Relaxed surfaces of Cu2CdGeTe2S2 (C2)

Miller indices refer to the conventional cell with roughly a = 12.5 Å, b = 5.8 Å, c = 5.8 Å, beta = 116.1°. A slab's termination, or an adsorbate's site, needn't be the most stable one. Unless it was free, the lattice is the bulk crystal's, which may come from another functional.

A (100) slab (3 Cd, 6 Cu, 3 Ge, 6 S and 6 Te atoms), relaxed in r2SCAN+rVV10:
24
Lattice="5.8044 0 0 0 5.8102 0 0 0 31.1289" pbc="T T F"
Te 4.499 1.677 8.233
Cu 0.226 5.629 8.318
S 1.598 4.038 8.614
Cd 2.857 0.094 9.922
Ge 0.19 2.939 9.993
S 1.349 1.576 11.419
Te 4.471 4.297 11.599
Cu 5.752 0.403 12.781
Cu 2.82 2.679 12.757
Te 1.561 4.596 13.979
S 4.248 1.485 14.096
Ge 3.077 0.172 15.564
Cd 5.618 3.077 15.564
S 4.248 4.67 17.033
Te 1.561 1.559 17.15
Cu 5.752 5.751 18.348
Cu 2.82 3.476 18.372
Te 4.471 1.858 19.53
S 1.349 4.579 19.71
Ge 0.19 3.216 21.136
Cd 2.857 0.25 21.207
S 1.598 2.117 22.515
Cu 0.226 0.525 22.811
Te 4.499 4.477 22.896

A (001) slab (6 Cd, 12 Cu, 6 Ge, 12 S and 12 Te atoms), relaxed in r2SCAN+rVV10:
48
Lattice="5.8044 0 0 0 12.4337 0 0 0 30.0361" pbc="T T F"
Te 2.018 8.839 7.675
Te 4.408 1.646 7.842
Cd 3.5 11.357 8.209
S 4.26 5.62 8.932
Cu 3.206 3.652 9.111
Cu 0.228 9.836 9.214
S 1.266 11.803 9.486
Ge 3.13 7.462 9.632
Ge 0.121 1.286 9.893
S 1.293 3.202 10.243
S 4.316 9.29 10.485
Cu 5.581 4.909 10.596
Cu 2.884 11.051 10.963
Te 1.542 6.626 11.547
Te 4.402 0.498 11.857
Cd 2.657 2.63 12.342
Cd 5.695 8.638 12.578
Te 4.445 4.71 12.959
Te 1.548 10.809 13.179
Cu 2.761 6.462 13.868
Cu 5.748 0.206 14.038
S 1.349 1.969 14.435
S 4.192 8.116 14.571
Ge 0.146 3.858 14.908
Ge 3.048 10.022 15.128
S 1.29 5.763 15.465
S 4.251 11.91 15.601
Cu 2.846 1.24 15.998
Cu 5.663 7.418 16.168
Te 4.45 3.071 16.857
Te 1.543 9.17 17.077
Cd 2.792 5.241 17.458
Cd 5.559 11.249 17.694
Te 1.5 0.948 18.179
Te 4.444 7.254 18.489
Cu 5.786 2.829 19.073
Cu 2.679 8.97 19.44
S 1.413 4.59 19.551
S 4.195 10.677 19.793
Ge 3.024 0.16 20.143
Ge 0.228 6.418 20.404
S 4.168 2.077 20.55
Cu 3.13 4.044 20.822
Cu 0.304 10.228 20.925
S 1.358 8.26 21.104
Cd 0.598 2.522 21.827
Te 1.506 12.233 22.194
Te 4.92 5.04 22.361

A (101) slab (6 Cd, 12 Cu, 6 Ge, 12 S and 12 Te atoms), relaxed in r2SCAN+rVV10:
48
Lattice="5.8044 0 0 0 15.8705 0 0 0 25.0347" pbc="T T F"
Te 1.817 11.904 6.977
S 1.426 7.923 7.23
Te 1.622 0.476 7.267
S 1.388 4.177 7.423
Cu 0.612 9.872 7.781
Ge 0.503 6.087 7.976
Cd 0.371 13.936 8.041
Cu 0.264 2.428 8.191
Cu 2.686 4.03 9.279
Te 4.457 10.539 9.266
Ge 3.044 0.358 9.406
S 4.225 2.316 9.412
Cd 2.743 8.383 9.437
Cu 2.625 12.469 9.366
Te 4.354 6.024 9.596
S 4.158 14.228 9.566
Cu 5.706 14.076 11.241
S 1.332 12.268 11.272
Ge 0.123 10.332 11.4
Te 1.555 0.18 11.548
Te 1.506 4.567 11.527
Cd 5.579 2.34 11.602
S 1.29 8.353 11.556
Cu 5.69 6.566 11.791
Cu 2.788 8.204 13.244
Cd 2.676 12.43 13.432
S 4.192 6.417 13.478
Te 4.408 10.203 13.508
Te 4.458 14.59 13.487
Ge 3.025 4.439 13.634
Cu 2.804 0.695 13.793
S 4.234 2.502 13.762
Te 1.452 8.746 15.439
S 1.256 0.542 15.469
Cd 5.645 6.387 15.597
S 1.323 12.454 15.623
Ge 0.141 14.412 15.628
Cu 5.527 2.301 15.668
Te 1.555 4.231 15.769
Cu 5.588 10.74 15.756
Cu 3.166 12.343 16.843
Cd 3.273 0.835 16.994
Ge 3.405 8.684 17.059
Cu 3.514 4.899 17.254
S 4.29 10.593 17.611
S 4.328 6.848 17.805
Te 4.524 14.294 17.768
Te 4.719 2.866 18.058

A (10-1) slab (8 Cd, 16 Cu, 8 Ge, 16 S and 16 Te atoms), relaxed in r2SCAN+rVV10:
64
Lattice="11.1731 0 0 0 11.6087 0 0 0 25.995" pbc="T T F"
Ge 6.568 3.669 7.651
S 7.303 7.169 8.218
Te 4.112 4.346 8.349
Cu 8.337 5.248 8.383
Te 3.345 10.521 8.358
S 10.049 10.577 8.454
Cu 8.483 0.408 8.555
S 6.716 1.57 8.565
Te 1.243 7.101 8.557
Cd 9.784 8.059 8.626
Te 1.789 1.225 8.697
S 10.054 3.983 8.814
Cu 8.247 2.887 9.776
Cd 5.462 6.155 9.944
Cd 5.243 0.007 10.047
Ge 0.058 5.412 10.1
Ge 0.043 11.52 10.138
Cu 2.991 2.902 10.22
Cu 2.47 8.779 10.156
Cu 7.688 7.932 10.251
S 1.563 4.312 11.397
Te 9.457 1.317 11.485
S 3.864 7.416 11.534
S 1.276 10.194 11.491
Te 6.973 4.273 11.608
Te 9.631 6.946 11.591
Te 6.951 9.967 11.567
S 4.04 1.532 11.728
Cu 2.692 11.564 12.648
Cu 2.691 5.821 12.677
Cd 11.06 3.146 12.908
Ge 5.507 2.699 13.033
Ge 5.308 8.503 12.962
Cd 10.929 8.95 13.087
Cu 8.124 0.016 13.318
Cu 8.123 5.76 13.347
S 6.776 7.336 14.267
Te 1.184 1.142 14.404
Te 3.864 4.162 14.428
Te 3.842 10.078 14.387
S 6.951 1.612 14.461
S 9.539 4.39 14.504
Te 1.358 7.122 14.51
S 9.252 10.116 14.598
Cu 3.127 2.128 15.744
Cu 8.345 2.975 15.839
Cu 7.824 8.706 15.775
Ge 10.772 5.715 15.857
Cd 5.572 5.812 15.948
Ge 10.757 11.216 15.894
Cd 5.353 0.351 16.051
Cu 2.568 8.691 16.219
S 0.761 9.787 17.181
Te 9.026 7.029 17.298
Te 9.572 1.297 17.438
Cd 1.031 2.255 17.369
Cu 2.332 6.212 17.439
S 4.099 7.374 17.43
S 0.766 4.772 17.541
Te 7.47 4.716 17.637
Te 6.703 10.151 17.646
Cu 2.478 11.053 17.612
S 3.512 1.364 17.777
Ge 4.247 9.474 18.344

A (100) slab (4 Cd, 8 Cu, 4 Ge, 8 S and 8 Te atoms), relaxed in r2SCAN+rVV10 with the first 10 atoms held:
32
Lattice="5.8044 0 0 0 5.8102 0 0 0 36.7128" pbc="T T F"
Ge 3.133 0.172 15.564
Cd 5.682 3.077 15.564
S 4.314 4.676 17.025
Te 1.619 1.558 17.154
Cu 2.899 3.473 18.355
Cu 5.802 5.759 18.358
Te 4.522 1.863 19.558
S 1.412 4.556 19.688
Cd 2.78 0.344 21.148
Ge 0.231 3.249 21.148
Te 4.544 1.684 8.231
Cu 0.275 5.639 8.321
S 1.642 4.043 8.613
Cd 2.906 0.099 9.921
Ge 0.236 2.944 9.992
S 1.394 1.58 11.417
Te 4.515 4.3 11.597
Cu 5.798 0.409 12.782
Cu 2.865 2.683 12.755
Te 1.613 4.604 13.977
S 4.297 1.494 14.098
S 1.395 1.928 22.615
Te 4.515 4.627 22.736
Cu 2.896 3.012 23.93
Cu 5.767 0.739 23.957
Te 1.613 4.932 25.116
S 4.296 1.842 25.295
Ge 3.138 0.478 26.72
Cd 0.004 3.322 26.792
S 4.544 5.189 28.1
Cu 3.177 3.593 28.392
Te 1.642 1.737 28.482
